Relaxed point defects in HfTiN2 (P4/mmm)

Each is one defect in a periodic cell, named by the atoms that it adds and removes. Nearby atoms may have rearranged, and its site needn't be the most stable one. Unless it was free, the lattice is the bulk crystal's, which may come from another functional.

One Ti vacancy (Hf17N34Ti16), relaxed in r2SCAN:
67
Lattice="3.1161 0 8.7898 6.2323 -6.2323 -4.3949 9.3484 3.1161 0" pbc="T T T"
Hf 6.254 -6.213 -4.343
Ti 10.833 -4.677 -2.185
N 15.496 -3.2 -2.193
N 3.135 -3.099 -2.188
N 12.465 -3.116 -2.197
N 6.151 -3.027 -2.196
N 9.433 -3.032 -2.202
Ti 7.797 -1.618 -2.199
Ti 14.096 -1.556 -2.21
Ti 10.944 -1.487 -2.192
Hf 6.263 -3.149 -0.05
Hf 9.327 -3.136 -0.052
N 10.902 -4.672 -0.028
Hf 12.47 -3.108 -0.019
Hf 15.602 -3.1 -0.042
N 4.674 -1.558 0
N 7.789 -1.56 -0.004
N 10.906 -1.559 -0.001
N 14.024 -1.557 -0.003
Hf 6.224 -0.01 -0.018
Hf 9.348 0 0
Hf 12.473 0.01 0.018
N 4.672 1.557 0.003
N 7.791 1.559 0.001
N 10.908 1.56 0.004
N 7.792 -4.677 0.113
Hf 3.086 0.033 0.05
Ti 10.902 -4.707 2.137
N 6.254 -3.141 2.191
N 9.348 -3.127 2.198
N 12.456 -3.114 2.198
N 15.589 -3.119 2.197
Ti 4.749 -1.59 2.192
Ti 7.783 -1.582 2.191
Ti 10.902 -1.584 2.194
Ti 14.062 -1.574 2.206
N 3.197 -0.089 2.196
N 6.213 -0.017 2.188
N 9.351 -0.014 2.199
N 12.47 -0.008 2.202
Ti 7.753 1.487 2.192
Ti 10.9 1.618 2.199
Ti 7.794 -4.642 2.258
N 10.905 -4.672 4.282
Hf 3.08 0.019 4.346
N 7.795 -4.677 4.423
Hf 6.243 -3.117 4.408
Hf 9.385 -3.136 4.444
Hf 12.443 -3.133 4.437
Hf 15.575 -3.124 4.414
N 4.67 -1.559 4.395
N 7.795 -1.558 4.395
N 10.907 -1.556 4.398
N 14.023 -1.559 4.4
Hf 6.221 0.001 4.382
Hf 9.349 0.003 4.399
Hf 12.464 -0.003 4.39
N 7.79 1.559 4.39
N 10.906 1.556 4.392
Ti 4.682 -1.535 6.599
Ti 7.715 -1.526 6.598
N 3.117 0.011 6.592
N 6.211 0.024 6.599
N 9.343 0.008 6.588
N 12.462 0.014 6.591
Ti 7.751 1.574 6.583
Ti 10.911 1.584 6.596

One Hf vacancy (Hf16N34Ti17), relaxed in r2SCAN:
67
Lattice="3.1161 0 8.7898 6.2323 -6.2323 -4.3949 9.3484 3.1161 0" pbc="T T T"
Ti 7.721 -4.732 -2.277
Ti 14.123 -1.663 -2.263
Ti 10.925 -4.663 -2.235
N 3.116 -3.116 -2.197
N 6.225 -3.13 -2.201
N 9.351 -3.122 -2.198
N 12.478 -3.111 -2.197
N 15.591 -3.124 -2.166
Ti 7.79 -1.558 -2.197
Ti 10.926 -1.532 -2.2
N 7.794 -4.679 0.004
N 10.898 -4.669 0.004
Hf 6.238 -3.136 0
Hf 9.349 -3.112 -0.006
Hf 12.475 -3.129 0.009
N 4.644 -1.565 -0.012
N 7.795 -1.551 -0.002
N 10.899 -1.553 0
N 14.04 -1.582 -0.01
Hf 3.012 -0.006 -0.002
Hf 6.195 -0.043 -0.007
Hf 12.498 -0.041 -0.009
Hf 9.347 0.078 0.003
N 7.748 1.513 0.009
N 10.937 1.515 -0.009
N 4.674 1.558 0
Hf 15.585 -3.118 0.074
Ti 7.855 1.624 2.129
Ti 10.811 1.632 2.123
N 6.252 -3.12 2.199
N 9.352 -3.116 2.197
N 12.47 -3.123 2.202
N 15.599 -3.123 2.231
Ti 4.632 -1.587 2.167
Ti 7.751 -1.553 2.193
Ti 10.945 -1.563 2.202
Ti 14.065 -1.529 2.228
N 3.097 0.007 2.164
N 6.227 0.007 2.193
N 9.345 0 2.198
N 12.445 0.003 2.196
Ti 7.885 -4.748 2.272
Ti 10.842 -4.741 2.265
Hf 3.112 0.002 4.321
N 7.76 -4.631 4.404
N 10.949 -4.629 4.386
Hf 9.35 -3.194 4.392
Hf 6.199 -3.075 4.404
Hf 12.502 -3.073 4.402
Hf 15.685 -3.11 4.397
N 7.798 -1.563 4.395
N 10.902 -1.565 4.397
N 14.053 -1.551 4.407
N 4.657 -1.534 4.405
Hf 6.222 0.013 4.386
Hf 9.348 -0.004 4.401
Hf 12.459 0.02 4.395
N 7.799 1.553 4.391
N 10.903 1.563 4.391
Ti 7.77 -1.584 6.595
N 3.106 0.008 6.561
N 6.219 -0.006 6.592
N 9.346 0.006 6.593
N 12.472 0.014 6.596
Ti 7.772 1.547 6.63
Ti 4.574 -1.453 6.658
Ti 10.976 1.616 6.672

One N vacancy (Hf17N33Ti17), relaxed in r2SCAN:
67
Lattice="3.1161 0 8.7898 6.2323 -6.2323 -4.3949 9.3484 3.1161 0" pbc="T T T"
Ti 10.906 -4.674 -2.197
Ti 7.846 -4.624 -2.206
N 6.232 -3.114 -2.196
N 9.363 -3.103 -2.196
N 12.453 -3.124 -2.204
Ti 7.781 -1.581 -2.204
Ti 10.937 -1.568 -2.193
Ti 13.97 -1.493 -2.194
N 7.795 -4.669 -0.002
N 10.906 -4.672 0.012
Hf 6.233 -3.129 -0.007
Hf 9.346 -3.12 0.006
Hf 12.478 -3.115 -0.01
Hf 15.586 -3.117 0.02
N 4.678 -1.556 -0.005
N 7.79 -1.558 0
N 10.903 -1.561 0.005
N 14.019 -1.553 -0.006
Hf 3.103 -0.001 0.01
Hf 6.235 0.004 -0.006
Hf 9.347 0.012 0.007
Hf 12.465 0 0
N 7.785 1.552 0.002
N 10.911 1.553 0.006
Ti 7.791 -4.698 2.197
Ti 10.905 -4.692 2.227
N 6.235 -3.109 2.19
N 9.352 -3.117 2.203
N 12.462 -3.113 2.191
N 15.575 -3.114 2.187
Ti 14.034 -1.567 2.172
Ti 4.644 -1.548 2.193
Ti 7.8 -1.535 2.204
Ti 10.909 -1.538 2.204
N 3.127 0.008 2.204
N 6.218 -0.013 2.196
N 9.348 -0.002 2.196
N 12.481 -0.007 2.203
Ti 7.734 1.508 2.206
Ti 10.959 1.493 2.194
N 7.786 -4.668 4.394
N 10.912 -4.669 4.4
Hf 6.235 -3.12 4.383
Hf 9.349 -3.127 4.401
Hf 12.467 -3.12 4.392
Hf 15.594 -3.115 4.4
N 4.676 -1.559 4.402
N 7.791 -1.557 4.394
N 10.906 -1.559 4.396
N 14.021 -1.558 4.388
Hf 3.103 -0.001 4.39
Hf 6.23 0.004 4.398
Hf 9.348 0.011 4.388
Hf 12.462 0.004 4.407
N 7.785 1.553 4.39
N 10.911 1.552 4.396
Ti 7.787 -1.578 6.585
Ti 4.663 -1.549 6.618
N 3.122 -0.002 6.603
N 6.235 -0.003 6.599
N 9.344 0 6.587
N 12.462 -0.007 6.6
N 15.564 0.007 6.586
Ti 7.792 1.576 6.563
Ti 10.906 1.581 6.593
Hf 3.111 0.001 8.77
N 7.791 1.556 8.778
